Relaxed structures: amorphous SiO2/HfO2 with an oxide layer of 50% Bi and 50% Ti

Each slab has the added oxide between SiO2 below and HfO2 above. Learned potentials melted, quenched and relaxed it. DFT then relaxed only its middle, for up to 12 steps.

A slab (Bi4Hf24O110Si24Ti4), relaxed in r2SCAN:
166
Lattice="10.5 0 0 0 10.5 0 0 0 30" pbc="T T F"
O 2.996 5.014 5.388
O 5.246 6.572 5.728
O 5.366 3.873 5.788
Si 4.455 5.193 6.09
O 7.318 8.254 6.323
O 0.257 4.085 6.352
O 7.016 1.911 6.527
Si 1.819 4.564 6.455
O 10.146 8.079 6.677
Si 5.887 7.631 6.813
O 3.101 0.407 6.909
Si 5.922 2.995 7.048
O 2.465 3.141 6.976
O 1.563 6.036 7.118
O 4.772 8.794 7.066
Si 8.675 8.676 7.161
O 8.685 10.321 7.209
O 2.119 8.527 7.495
Si 8.118 1.306 7.561
Si 0.922 7.451 7.558
Si 3.418 9.474 7.642
Si 3.167 1.871 7.656
O 9.255 2.443 7.672
O 4.248 5.209 7.748
O 4.739 2.2 7.805
Si 10.026 3.853 7.805
O 6.521 4.073 8.139
O 9.201 5.213 8.206
O 6.17 6.789 8.186
O 8.483 7.932 8.586
Si 5.619 5.339 8.659
O 7.323 1.287 8.976
O 0.644 3.569 8.959
O 2.486 1.594 9.112
Si 9.276 6.598 9.105
O 0.328 7.123 9.051
O 3.622 9.763 9.244
Si 2.902 0.383 10.187
O 5.25 5.438 10.251
Si 7.373 2.046 10.425
O 7.998 3.556 10.361
O 10.448 1.59 10.54
Si 0.628 3.063 10.492
O 8.753 6.139 10.539
O 1.682 10.072 10.849
O 5.871 2.21 10.906
O 3.897 7.638 11.139
Bi 1.803 7.989 11.118
O 2.08 3.076 11.154
Si 8.754 4.667 11.249
O 3.839 0.802 11.431
O 10.282 4.157 11.371
Si 4.439 6.176 11.509
O 8.175 1.245 11.59
Si 9.743 0.837 11.809
O 9.718 9.72 11.908
O 3.095 5.32 11.956
Si 4.928 1.759 12.141
Si 2.793 3.784 12.418
O 4.247 3.136 12.658
O 8.108 4.917 12.707
O 5.328 6.317 12.867
O 8.885 7.462 12.993
O 10.373 1.503 13.146
O 0.999 8.139 13.065
Si 9.98 8.667 13.143
O 5.723 1.168 13.398
O 1.921 3.516 13.739
Si 8.542 6.093 13.771
O 9.877 5.583 14.513
Ti 5.627 7.031 14.514
O 9.65 9.401 14.529
Ti 0.838 2.063 14.62
Bi 7.166 2.139 14.629
O 5.846 8.821 14.577
O 7.298 6.294 14.817
O 2.228 1.121 15.2
O 7.47 0.202 15.743
O 0.679 3.661 15.83
O 4.473 6.55 15.847
O 10.114 1.323 15.877
Si 9.927 4.716 15.894
Si 6.09 9.788 15.874
O 5.904 3.133 16.009
O 8.528 3.893 15.971
O 4.902 0.353 16.099
Ti 9.437 10.198 16.11
Bi 2.912 3.911 16.185
O 2.962 8.923 16.671
Hf 3.106 0.423 16.909
Bi 6.874 4.64 17.132
O 10.058 5.714 17.118
O 6.312 8.815 17.145
Ti 3.334 7.287 17.243
O 10.468 9.24 17.151
O 2.325 5.588 17.311
O 2.355 2.395 17.583
O 7.59 3.275 18.564
O 1.949 0.176 18.698
O 1.92 7.528 18.729
O 4.483 7.532 18.71
O 4.522 0.406 18.778
O 4.782 3.65 18.767
Hf 0.631 5.793 18.798
O 9.906 0.496 18.901
O 7.085 0.386 18.968
O 10.405 3.809 18.95
O 9.897 7.402 19.041
Hf 0.795 2.021 19.055
Hf 0.57 9.123 19.13
Hf 5.866 9.226 19.052
Hf 6.045 2.102 19.296
O 2.272 5.407 20.087
O 7.607 5.517 20.057
O 7.408 8.749 20.197
Hf 8.735 3.837 20.31
Hf 3.26 0.306 20.43
Hf 8.588 0.4 20.411
O 2.273 2.202 20.38
Hf 3.643 3.954 20.39
Hf 3.307 7.286 20.401
Hf 8.579 7.143 20.488
O 2.153 9.087 20.654
O 10.016 2.056 20.839
O 7.469 2.179 20.759
O 10.056 5.562 20.848
O 4.7 9.148 20.813
O 4.765 2.06 20.895
O 4.631 5.667 20.928
O 9.915 9.24 20.862
O 3.57 0.37 22.524
O 8.82 0.37 22.513
O 3.571 3.849 22.522
O 8.821 3.848 22.515
O 3.583 7.359 22.519
O 8.834 7.359 22.509
O 0.851 0.361 22.72
O 6.098 0.36 22.719
O 0.851 3.854 22.72
O 6.1 3.854 22.719
O 0.861 7.357 22.71
O 6.109 7.358 22.707
Hf 4.982 2.108 23.01
Hf 10.234 2.107 23.003
Hf 4.995 5.607 23.001
Hf 10.247 5.605 22.997
Hf 4.994 9.108 23.003
Hf 10.247 9.107 22.995
Hf 2.324 0.358 24.111
Hf 7.577 0.359 24.102
Hf 2.326 3.854 24.11
Hf 7.577 3.854 24.103
Hf 2.332 7.356 24.104
Hf 7.584 7.357 24.095
O 1.177 2.107 24.533
O 3.62 2.109 24.491
O 6.429 2.108 24.532
O 8.871 2.108 24.482
O 1.187 5.61 24.527
O 3.628 5.606 24.474
O 6.439 5.612 24.523
O 8.879 5.606 24.465
O 1.187 9.104 24.526
O 3.628 9.11 24.475
O 6.44 9.105 24.525
O 8.879 9.11 24.464

A slab (Bi4Hf24O110Si24Ti4), relaxed in r2SCAN:
166
Lattice="10.5 0 0 0 10.5 0 0 0 30" pbc="T T F"
O 10.183 8.895 5.487
O 0.717 1.18 5.71
O 10.373 3.712 5.836
O 9.416 6.224 5.758
O 7.665 4.291 6.107
O 4.187 0.811 6.205
O 5.076 3.48 6.25
Si 0.645 10.102 6.182
Si 9.2 7.764 6.253
O 7.568 8.087 6.307
O 2.205 9.547 6.338
O 2.51 2.918 6.387
Si 9.216 4.729 6.412
Si 0.905 2.618 6.513
O 4.89 8.663 6.66
Si 3.995 2.358 6.779
O 5.842 6.102 6.817
Si 6.223 4.49 6.855
Si 3.746 9.859 6.878
Si 6.169 7.696 7.116
O 10.27 10.38 7.515
O 9.73 7.758 7.788
O 9.373 4.705 8.042
O 0.59 2.769 8.133
O 4.166 2.169 8.399
O 6.368 3.982 8.383
Si 9.988 9.17 8.529
O 3.679 10.112 8.498
O 6.127 0.39 8.68
O 6.428 7.874 8.739
Si 10.389 3.931 9.054
O 0.977 9.071 9.149
Si 4.596 0.791 9.161
O 8.571 9.499 9.206
O 1.036 4.944 9.507
Si 7.293 10.333 9.735
Si 6.366 4.387 9.917
O 6.961 5.837 10.051
O 9.779 3.122 10.29
Si 6.654 7.395 10.331
O 7.996 1.071 10.445
O 4.912 4.183 10.56
Si 1.111 9.884 10.642
O 4.412 0.858 10.755
O 7.272 3.451 10.837
O 1.029 1.004 10.864
O 6.521 9.357 10.906
Si 8.505 2.473 11.017
Si 1.219 5.586 10.977
O 2.721 6.197 10.988
O 0.094 6.725 11.12
O 5.223 7.27 11.242
O 8.1 7.632 11.197
O 2.586 9.476 11.222
O 10.322 9.263 11.46
O 3.033 3.098 11.832
Si 9.611 7.818 11.75
Si 3.629 0.011 11.912
Ti 1.314 2.588 12.018
O 0.883 4.41 12.029
Si 3.922 6.606 11.988
Si 4.459 3.784 12.059
O 8.852 2.357 12.57
Si 6.316 9.328 12.641
O 4.354 5.246 12.829
O 4.763 9.735 12.787
O 2.898 0.883 13.031
O 5.399 2.876 13.017
O 3.23 7.549 13.111
O 7.335 10.447 13.153
O 9.583 7.657 13.364
O 0.919 2.375 13.743
O 6.488 8.054 13.697
Bi 7.173 1.95 13.778
O 1.173 9.763 14.476
Hf 2.006 1.146 14.806
Hf 2.898 8.367 14.811
Bi 9.971 8.659 15.055
Si 6.17 7.437 15.188
O 6.634 5.884 15.413
O 4.586 7.539 15.551
O 3.421 10.134 15.613
O 9.489 5.889 15.705
O 1.309 7.426 15.679
Bi 4.54 4.29 15.812
O 6.169 0.665 15.915
O 3.574 2.3 15.888
O 6.421 3.386 16.086
O 7.048 8.27 16.341
O 0.823 1.756 16.424
Hf 8.055 4.68 16.37
O 8.718 2.637 16.504
Hf 0.539 6.021 16.917
Hf 4.255 0.719 17.025
Ti 7.117 1.617 17.012
O 2.204 5.086 17.336
Ti 10.4 2.575 17.628
O 9.946 4.407 17.813
O 7.832 0.108 17.93
O 4.707 4.58 18.047
Ti 6.821 8.907 18.026
O 5.674 1.832 18.174
O 10.482 9.976 18.218
O 2.791 0.721 18.318
O 7.609 5.104 18.256
O 10.447 7.329 18.315
O 5.146 9.686 18.28
O 2.308 8.442 18.745
O 5.855 7.36 18.873
Si 0.734 8.717 18.879
O 1.369 3.032 19.035
O 9.198 2.172 19.127
Hf 2.958 4.43 19.08
O 8.101 8.648 19.427
Hf 5.865 5.499 19.509
Hf 9.107 0.108 19.694
Hf 8.749 4.118 19.725
Bi 4.096 8.651 19.891
Hf 2.201 1.47 20.021
O 3.803 2.882 20.076
O 6.79 3.517 20.134
Hf 5.663 1.859 20.193
Hf 9.247 7.178 20.215
O 10.245 5.41 20.357
O 3.949 5.664 20.361
O 0.111 8.641 20.409
O 3.98 0.364 20.628
O 7.253 0.589 20.58
O 0.412 0.679 20.602
O 7.611 5.863 20.614
O 2.101 1.82 22.256
O 5.601 1.817 22.257
O 9.107 1.822 22.258
O 2.1 7.069 22.255
O 5.604 7.066 22.253
O 9.112 7.071 22.256
O 5.6 4.539 22.45
O 9.101 4.542 22.45
O 2.098 4.542 22.453
O 2.102 9.792 22.456
O 5.601 9.79 22.45
O 9.103 9.792 22.455
Hf 0.352 0.407 22.742
Hf 3.851 0.406 22.741
Hf 7.351 0.404 22.742
Hf 0.35 5.659 22.739
Hf 3.849 5.654 22.735
Hf 7.35 5.654 22.737
Hf 2.097 3.069 23.842
Hf 5.598 3.068 23.841
Hf 9.101 3.071 23.842
Hf 2.102 8.318 23.842
Hf 5.601 8.316 23.839
Hf 9.104 8.32 23.844
O 0.351 1.778 24.215
O 3.849 1.772 24.215
O 7.347 1.773 24.213
O 0.351 7.026 24.215
O 3.852 7.021 24.208
O 7.352 7.023 24.208
O 0.347 4.22 24.268
O 3.849 4.214 24.263
O 7.349 4.215 24.264
O 0.353 9.468 24.272
O 3.853 9.463 24.266
O 7.349 9.464 24.267

A slab (Bi4Hf24O110Si24Ti4), relaxed in r2SCAN:
166
Lattice="10.5 0 0 0 10.5 0 0 0 29" pbc="T T F"
O 1.71 0.561 5.05
O 2.025 3.406 5.178
O 2.77 6.049 5.44
O 9.518 6.581 5.43
O 8.828 3.955 5.489
O 10.242 9.147 5.524
O 4.935 7.755 5.553
O 2.35 8.626 5.558
Si 1.447 2 5.771
O 10.325 1.927 5.894
Si 1.227 9.735 5.893
O 7.623 1.511 5.999
Si 3.375 7.465 6.008
O 7.717 8.217 6.104
Si 2.111 4.739 6.154
Si 9.323 7.994 6.212
Si 8.882 2.516 6.266
Si 9.522 5.212 6.272
Si 6.15 8.318 6.524
O 5.924 9.937 6.617
O 0.576 4.932 6.652
Si 6.875 0.625 7.165
O 2.175 1.933 7.228
O 3.033 4.495 7.449
O 1.116 10.161 7.483
O 8.635 5.38 7.64
O 3.365 7.484 7.634
O 9.944 7.774 7.718
O 8.842 2.826 7.864
O 5.944 7.46 7.904
O 8.086 10.448 8.01
O 5.98 1.523 8.157
Si 1.67 0.915 8.381
Si 8.258 4.146 8.615
Si 4.543 7.228 8.723
O 6.67 3.954 8.838
Si 3.387 4.44 9.049
O 0.615 1.798 9.208
Si 10.416 8.075 9.234
O 2.759 0.173 9.317
Si 5.797 2.67 9.306
O 4.253 3.102 9.279
O 4.318 5.763 9.363
O 1.504 8.277 9.554
Si 8.455 10.425 9.636
O 4.213 8.425 9.751
O 9.708 9.428 9.768
O 9.214 3.927 9.904
O 9.859 6.783 10.04
Si 2.781 9.184 9.983
Si 10.011 2.508 10.176
O 2.188 4.336 10.156
O 8.878 1.346 10.305
O 7.24 9.892 10.589
O 6.285 2.362 10.809
O 7.537 7.401 11.249
Si 9.054 6.748 11.438
O 0.323 2.926 11.512
Si 1.743 3.739 11.644
O 2.833 9.442 11.571
Si 6.993 8.83 11.792
O 2.774 2.533 12.068
O 8.885 5.342 12.154
O 5.437 8.884 12.268
O 9.926 7.773 12.39
Ti 6.705 2.712 12.597
Si 4.007 9.57 12.651
O 1.679 4.832 12.816
O 4.344 0.615 13.002
O 7.215 1.183 13.216
O 5.03 3.103 13.232
O 7.841 9.049 13.208
Si 3.761 2.102 13.251
Si 9.207 8.261 13.752
O 7.461 3.871 13.922
O 3.361 8.936 13.973
Bi 9.386 4.957 14.193
O 10.096 9.365 14.534
Bi 3.106 5.242 14.594
O 3.102 2.192 14.741
O 8.858 6.981 14.659
Bi 6.663 0.053 14.982
O 6.289 1.954 15.697
Ti 6.662 3.686 15.744
Ti 3.11 8.801 15.746
O 0.407 1.368 15.803
O 5.076 4.617 15.806
O 3.11 7.043 15.794
O 1.641 4.352 15.878
Ti 10.241 10.213 16.122
O 8.274 4.581 16.21
Hf 2.004 2.422 16.335
O 4.568 9.773 16.349
O 8.359 10.316 16.425
O 1.579 9.57 16.558
O 6.614 3.615 17.869
O 2.849 1.083 17.969
O 2.805 3.544 17.977
Bi 4.833 5.026 18.029
O 10.038 8.982 18.01
O 10.204 3.559 18.051
O 6.838 6.235 18.139
O 6.565 0.977 18.226
Hf 8.409 4.843 18.21
O 10.071 6.137 18.156
O 2.733 6.244 18.227
O 10.114 0.837 18.331
Hf 4.812 10.361 18.274
Hf 1.233 4.892 18.494
O 6.245 9.016 18.639
Hf 1.34 10.069 18.64
Hf 8.247 10.186 18.562
O 3.323 9.088 18.798
Hf 10.067 2.333 19.704
Hf 3.041 2.357 19.714
Hf 6.541 2.398 19.651
Hf 6.71 7.398 19.734
Hf 10.004 7.512 19.652
O 4.783 3.474 19.791
O 8.306 3.463 19.778
Hf 2.898 7.408 19.78
O 8.359 8.689 19.924
O 1.311 3.491 20.025
O 1.185 8.64 20.005
O 4.69 0.921 20.107
O 4.804 6.601 20.132
O 1.384 0.939 20.191
O 8.279 0.965 20.176
O 1.202 6.138 20.217
O 8.369 6.156 20.182
O 10.03 2.12 21.85
O 10.035 7.366 21.846
O 3.036 2.116 21.855
O 6.536 2.123 21.861
O 3.045 7.364 21.851
O 6.551 7.371 21.855
O 10.04 4.838 22.047
O 3.043 10.089 22.043
O 10.038 10.092 22.04
O 3.041 4.837 22.051
O 6.54 4.844 22.058
O 6.541 10.093 22.05
Hf 1.289 0.704 22.329
Hf 4.791 0.707 22.341
Hf 8.289 0.711 22.335
Hf 1.29 5.95 22.333
Hf 4.791 5.955 22.34
Hf 8.293 5.959 22.337
Hf 3.037 3.366 23.443
Hf 6.538 3.373 23.447
Hf 10.036 3.367 23.439
Hf 3.042 8.618 23.433
Hf 6.546 8.621 23.439
Hf 10.041 8.62 23.429
O 1.281 2.07 23.804
O 4.784 2.073 23.817
O 8.289 2.078 23.813
O 1.29 7.323 23.799
O 4.796 7.324 23.81
O 8.301 7.327 23.812
O 1.288 4.514 23.867
O 4.785 4.516 23.871
O 8.29 4.521 23.868
O 1.292 9.764 23.854
O 4.791 9.764 23.863
O 8.294 9.771 23.861

A slab (Bi4Hf24O110Si24Ti4), relaxed in r2SCAN:
166
Lattice="10.5 0 0 0 10.5 0 0 0 30" pbc="T T F"
O 8.546 9.016 5.486
O 9.991 1.163 5.683
O 8.214 6.169 5.716
O 1.482 3.083 6.112
O 9.409 3.753 6.129
Si 7.879 7.685 6.25
Si 9.007 10.452 6.238
O 6.736 4.058 6.312
O 2.165 5.665 6.395
O 6.249 7.796 6.405
O 7.59 0.715 6.455
Si 10.462 2.546 6.472
Si 8.198 4.75 6.559
O 4.088 3.887 6.732
O 3.49 7.952 6.699
Si 2.477 4.132 6.88
O 5.176 10.099 6.921
Si 4.969 8.501 7.143
Si 2.273 7.023 7.293
O 0.841 7.789 7.343
Si 5.566 3.624 7.361
Si 6.334 0.602 7.473
O 9.816 9.944 7.563
O 5.664 2.043 7.673
O 8.616 7.689 7.688
O 10.492 2.224 8.055
Si 10.016 8.405 8.064
O 8.33 4.993 8.176
O 2.137 4.033 8.465
O 4.992 8.235 8.732
O 6.987 0.029 8.838
O 5.89 4.426 8.759
O 2.608 6.528 8.818
Si 7.31 4.896 9.44
Si 10.28 2.885 9.514
Si 1.683 5.192 9.46
O 0.081 4.564 9.589
O 10.289 8.205 9.675
O 8.836 2.102 9.754
Si 7.944 0.743 10.034
O 7.175 6.361 10.129
Si 4.83 8.463 10.293
O 0.867 2.375 10.604
O 9.024 10.184 10.563
O 7.538 3.929 10.722
O 3.92 9.702 10.746
O 2.266 5.161 10.937
O 6.333 8.71 10.865
O 4.248 7.101 10.964
Si 9.696 8.831 11.073
O 6.93 1.041 11.227
Si 7.118 7.396 11.363
O 3.166 1.679 11.794
O 5.307 4.681 11.762
O 8.607 7.835 11.777
Si 1.668 2.232 11.986
Si 6.74 4.01 12.143
Si 4.74 6.133 12.152
O 0.256 9.135 12.25
Ti 3.827 0.087 12.336
Si 2.058 5.173 12.532
O 6.134 6.913 12.634
O 0.813 1.154 12.848
Si 6.772 1.134 12.85
O 1.785 3.588 12.908
O 6.358 2.698 12.977
O 0.772 6.016 12.977
O 5.441 0.192 13.149
O 7.722 4.885 13.07
O 3.455 5.822 13.117
O 2.533 9.774 13.32
Si 0.935 10.082 13.39
O 7.964 0.729 13.802
Si 8.023 5.383 14.594
O 8.586 6.937 14.61
Ti 0.158 6.09 14.711
Bi 7.146 8.67 14.687
O 0.219 10.251 14.845
Bi 10.058 1.954 14.933
O 9.414 4.643 15.032
O 0.602 7.748 15.323
O 3.787 1.28 15.369
O 6.761 5.173 15.528
O 1.549 5.368 15.591
Bi 3.13 3.315 15.792
O 3.153 8.793 16.002
O 1.305 2.217 16.109
O 8.238 9.647 16.119
O 4.109 5.916 16.28
O 6.227 7.771 16.367
Hf 2.408 7.051 16.527
Ti 3.755 10.426 16.523
Hf 9.999 8.854 16.761
O 9.569 1.72 16.958
Ti 5.745 5.849 16.969
O 5.448 10.309 17.131
Bi 7.487 1.744 17.192
O 0.724 7.44 17.73
O 5.703 4.185 17.763
O 2.986 3.131 17.855
O 8.54 7.904 17.979
O 2.764 0.382 18.073
Hf 6.548 8.878 18.121
O 0.059 10.165 18.134
Hf 0.954 1.645 18.188
O 8.058 3.452 18.401
O 3.005 6.886 18.477
O 7.676 0.113 18.56
O 6.027 6.85 18.683
O 0.739 3.485 19.003
O 4.896 9.067 19.514
Hf 6.181 3.618 19.648
O 4.72 2.073 19.74
Hf 2.917 3.637 19.74
O 9.972 5.687 19.744
Hf 1.096 7.115 19.657
Hf 3.789 0.292 19.84
O 9.967 1.548 19.76
Hf 8.423 6.946 19.785
Hf 9.175 10.194 19.845
Hf 9.367 3.549 19.89
Hf 4.278 7.036 19.918
O 4.598 4.953 20.032
O 10.053 8.37 20.134
O 2.196 1.684 20.241
O 7.497 8.756 20.294
O 7.431 2.158 20.417
O 7.467 5.15 20.355
O 2.099 5.423 20.381
O 2.367 8.61 20.359
O 3.486 0.031 21.948
O 3.485 3.535 21.95
O 3.487 7.033 21.948
O 8.738 0.033 21.957
O 8.735 3.536 21.957
O 8.738 7.032 21.955
O 0.958 0.038 22.148
O 6.21 0.04 22.147
O 0.957 3.537 22.145
O 6.209 3.539 22.148
O 0.959 7.037 22.147
O 6.211 7.039 22.149
Hf 2.072 1.788 22.432
Hf 7.324 1.789 22.439
Hf 2.073 5.287 22.433
Hf 7.325 5.288 22.441
Hf 2.074 8.787 22.433
Hf 7.326 8.789 22.44
Hf 4.737 0.036 23.533
Hf 9.99 0.037 23.54
Hf 4.738 3.537 23.534
Hf 9.99 3.537 23.539
Hf 4.738 7.037 23.535
Hf 9.99 7.037 23.539
O 3.443 1.786 23.903
O 8.694 1.789 23.912
O 3.445 5.289 23.904
O 8.695 5.289 23.915
O 3.444 8.785 23.906
O 8.696 8.785 23.914
O 0.636 1.788 23.961
O 5.884 1.788 23.961
O 0.637 5.286 23.959
O 5.884 5.287 23.962
O 0.636 8.788 23.959
O 5.884 8.79 23.961

A slab (Bi4Hf24O110Si24Ti4), relaxed in r2SCAN:
166
Lattice="10.5 0 0 0 10.5 0 0 0 29" pbc="T T F"
O 1.194 2.421 5.075
O 9.444 0.815 5.434
O 3.773 2.955 5.5
O 1.853 4.984 5.457
O 1.628 7.661 5.553
O 5.391 8.342 5.709
O 7.312 9.922 5.734
O 5.031 0.62 5.849
Si 2.246 3.444 5.793
O 3.962 6.274 5.779
Si 0.433 1.247 5.897
O 1.341 10.381 5.854
O 9.752 8.802 6.023
Si 2.404 6.354 6.148
O 6.418 5.698 6.28
Si 0.856 8.887 6.291
Si 5.823 9.786 6.322
Si 8.786 10.09 6.286
Si 4.861 2.137 6.407
O 6.269 3.005 6.419
Si 5.295 6.881 6.422
Si 6.443 4.4 7.272
O 0.125 1.775 7.4
O 2.088 3.343 7.392
O 2.34 6.485 7.777
O 1.108 8.76 7.889
O 8.699 10.322 7.902
O 4.353 1.982 7.958
O 5.27 7.155 8.024
O 5.719 9.681 7.951
O 5.158 4.375 8.268
O 7.704 4.504 8.303
Si 0.986 2.712 8.38
Si 1.553 7.498 8.79
Si 5.941 8.342 8.88
O 0.121 3.906 9.027
Si 4.445 3.154 9.06
O 7.587 8.234 9.073
O 0.239 6.606 9.174
Si 8.602 9.525 9.32
O 1.485 1.706 9.539
O 3.101 3.865 9.61
Si 0.04 5.22 9.945
Si 7.654 4.567 9.973
O 10.069 9.284 9.993
O 2.038 8.22 10.15
O 5.15 2.442 10.347
O 5.216 8.454 10.307
O 7.815 10.412 10.424
O 7.68 3.022 10.53
O 9.041 5.218 10.579
O 6.372 5.23 10.712
Si 0.872 9.067 10.973
Si 1.208 1.581 11.123
Si 2.615 4.22 11.093
O 1.237 5.079 11.054
Si 6.381 2.553 11.387
O 1.541 0.014 11.48
O 10.246 2.008 11.587
O 2.191 2.775 11.779
O 3.785 4.898 11.91
Si 5.305 8.303 11.919
Si 7.6 10.348 12.028
O 0.477 8.201 12.248
O 6.783 1.259 12.29
Si 5.384 5.18 12.301
O 5.55 6.822 12.431
O 6.055 3.638 12.548
O 6.584 9.159 12.464
O 3.977 8.895 12.641
O 8.92 10.253 12.921
Bi 9.389 3.236 13.093
O 3.611 1.318 13.359
Ti 3.08 10.095 13.707
O 0.129 4.745 13.983
Bi 10.124 8.876 14.045
O 5.112 5.128 14.077
Bi 2.625 2.946 14.24
O 0.649 2.123 14.411
O 1.465 9.873 14.431
O 8.573 2.081 14.832
Bi 6.416 2.017 15.127
O 3.973 10.002 15.352
Si 10.46 5.282 15.501
O 6.744 7.102 15.543
O 7.011 4.057 15.682
Ti 5.691 5.483 15.697
O 9.183 6.308 15.655
Ti 10.103 1.686 15.879
O 1.27 6.181 15.857
O 4.232 7.144 15.944
O 6.852 10.377 15.904
Hf 5.53 8.754 15.975
O 9.691 10.393 16
O 3.293 2.133 16.12
O 10.081 3.949 16.458
Hf 2.849 0.068 17.12
O 4.355 4.759 17.076
Ti 8.191 6.881 17.074
Hf 2.742 6.779 17.177
O 1.144 1.492 17.29
O 6.49 2.191 17.323
O 1.861 8.685 17.406
Hf 8.287 10.147 17.45
O 8.967 1.732 17.522
O 6.808 5.504 17.554
O 9.363 8.313 17.64
O 6.901 8.463 17.576
Hf 8.108 3.731 17.683
O 4.493 9.376 17.672
Hf 3.024 3.248 17.882
O 1.975 4.992 17.902
O 9.146 5.689 18.206
O 3.801 1.263 18.418
O 4.187 6.923 18.822
Hf 0.456 8.791 18.941
Hf 0.072 1.617 19.045
Hf 5.41 5.279 18.999
Hf 5.624 1.808 19.06
Hf 0.337 4.993 19.072
Hf 5.572 8.497 19.132
O 9.528 10.343 19.131
O 9.557 3.399 19.209
O 4.372 3.518 19.325
O 1.156 6.933 19.449
O 1.603 10.423 19.412
O 6.579 10.446 19.402
O 1.565 3.186 19.492
O 6.899 3.513 19.454
O 6.684 6.895 19.637
O 0.353 1.667 21.166
O 5.602 1.665 21.167
O 0.351 5.168 21.164
O 5.601 5.168 21.166
O 0.352 8.669 21.164
O 5.601 8.666 21.165
O 2.88 1.659 21.362
O 8.13 1.661 21.362
O 2.88 5.158 21.361
O 8.13 5.159 21.363
O 2.88 8.659 21.361
O 8.13 8.659 21.361
Hf 1.767 3.409 21.649
Hf 1.768 6.91 21.648
Hf 7.017 6.91 21.65
Hf 7.017 10.409 21.649
Hf 7.017 3.411 21.651
Hf 1.766 10.409 21.65
Hf 9.603 5.16 22.75
Hf 4.353 8.658 22.749
Hf 4.353 1.659 22.752
Hf 9.604 1.66 22.751
Hf 4.352 5.159 22.751
Hf 9.603 8.659 22.75
O 0.399 3.415 23.12
O 5.648 3.413 23.122
O 0.399 6.915 23.12
O 5.648 6.914 23.123
O 0.399 10.414 23.123
O 5.649 10.411 23.122
O 3.207 3.408 23.176
O 8.458 3.409 23.178
O 3.207 6.908 23.174
O 8.458 6.909 23.175
O 3.208 10.408 23.176
O 8.458 10.409 23.174
